Relaxed structures: I41/a BaWO4(101) on R-3m Sb2Te3(0001)

2 cells of BaWO4(101) on 5 of Sb2Te3(0001), with [11-1] along [10-10]; the film is strained by +4.5% and −1.5% in the plane and −1.3% along its normal. The learned potential PET-MAD placed the film on the substrate, for up to three pairs of terminations. DFT then relaxed up to 6 Å on each side of the interface, with the rest of the substrate held and the rest of the film rigid, and the same atoms of each slab alone.

The strained slab of I41/a BaWO4(101) alone (16 Ba, 64 O and 16 W atoms), relaxed in r2SCAN+rVV10:
96
Lattice="0 7.4168 0 -10.7052 -3.7084 0 0 0 32" pbc="T T F"
O -6.505 2.897 6.619
O -1.152 4.751 6.619
Ba -7.34 0.392 6.771
Ba -1.987 2.246 6.77
O -5.847 -1.738 6.963
O -0.494 0.116 6.963
O -8.995 -1.552 7.438
O -3.643 0.302 7.438
W -5.746 4.072 7.705
W -0.394 5.926 7.705
O -9.383 1.707 7.918
O -4.031 3.561 7.919
O -6.009 0.933 8.914
O -0.657 2.788 8.913
W -9.687 -1.546 9.061
W -4.334 0.308 9.061
O -6.592 4.099 9.285
O -1.24 5.953 9.285
O -9.741 -3.167 9.808
O -4.388 -1.313 9.808
O -8.627 -0.51 10.06
O -3.275 1.344 10.06
Ba -8.087 2.119 10.31
Ba -2.734 3.972 10.31
Ba -6.527 -1.685 11.583
Ba -1.175 0.169 11.583
O -5.916 0.921 11.772
O -0.563 2.776 11.772
O -10.199 1.716 12.067
O -4.847 3.571 12.067
O -7.963 3.614 12.512
O -2.611 5.468 12.512
W -10.293 0.106 12.841
W -4.94 1.961 12.841
O -8.666 -0.586 13.071
O -3.313 1.268 13.071
O -10.4 -3.014 13.871
O -5.047 -1.159 13.871
W -8.775 3.705 14.101
W -3.423 5.56 14.101
O -5.755 2.053 14.429
O -0.403 3.907 14.429
O -8.876 2.094 14.87
O -3.523 3.948 14.87
O -7.792 -2.675 15.166
O -2.44 -0.82 15.166
Ba -7.19 -0.066 15.362
Ba -1.837 1.788 15.362
Ba -5.637 3.574 16.638
Ba -0.285 5.428 16.638
O -10.379 -3.091 16.827
O -5.026 -1.237 16.827
O -9.309 -0.442 17.122
O -3.957 1.413 17.122
O -7.074 1.456 17.567
O -1.721 3.31 17.567
W -9.403 -2.051 17.896
W -4.05 -0.197 17.896
O -7.776 4.673 18.126
O -2.424 6.527 18.126
O -9.51 2.245 18.926
O -4.157 4.099 18.926
W -7.885 1.547 19.156
W -2.533 3.402 19.156
O -10.218 -1.959 19.484
O -4.865 -0.105 19.484
O -7.986 -0.064 19.925
O -2.633 1.79 19.925
O -6.902 2.584 20.221
O -1.55 4.438 20.221
Ba -6.3 5.193 20.417
Ba -0.947 7.047 20.417
Ba -10.092 -0.472 21.698
Ba -4.739 1.382 21.698
O -9.546 2.162 21.928
O -4.194 4.016 21.928
O -8.44 -2.607 22.185
O -3.087 -0.753 22.185
O -6.25 -0.597 22.718
O -0.897 1.257 22.718
W -8.49 3.192 22.935
W -3.138 5.046 22.935
O -6.812 2.577 23.086
O -1.46 4.431 23.086
O -8.805 -0.067 24.095
O -3.453 1.787 24.095
W -7.09 -0.582 24.304
W -1.737 1.272 24.304
O -9.185 3.181 24.557
O -3.832 5.036 24.557
O -6.987 -2.192 25.036
O -1.634 -0.338 25.036
Ba -5.493 3.096 25.246
Ba -0.14 4.951 25.246
O -6.337 0.592 25.392
O -0.985 2.446 25.392
